Relaxed surfaces of UInCuS3 (Cmcm)

Miller indices refer to the conventional cell with roughly a = 3.9 Å, b = 13.6 Å, c = 10.2 Å. A slab's termination, or an adsorbate's site, needn't be the most stable one. Unless it was free, the lattice is the bulk crystal's, which may come from another functional.

A (010) slab (4 Cu, 4 In, 12 S and 4 U atoms, net moment 8 μB), relaxed in r2SCAN+rVV10:
24
Lattice="3.9164 0 0 0 10.3181 0 0 0 29.2682" pbc="T T F"
In 0 7.739 7.961
S 1.958 5.856 9.399
S 1.958 9.621 9.399
S 0 2.58 10.393
Cu 1.958 7.739 10.689
U 0 0.024 11.187
U 0 5.135 11.187
Cu 1.958 2.58 11.721
S 0 7.739 12.025
S 1.958 0.646 12.967
S 1.958 4.513 12.967
In 1.958 7.739 14.602
In 0 2.58 14.666
S 0 5.805 16.301
S 0 9.672 16.301
S 1.958 2.58 17.244
Cu 0 7.739 17.547
U 1.958 5.183 18.081
U 1.958 10.295 18.081
Cu 0 2.58 18.579
S 1.958 7.739 18.875
S 0 0.697 19.869
S 0 4.462 19.869
In 1.958 2.58 21.307
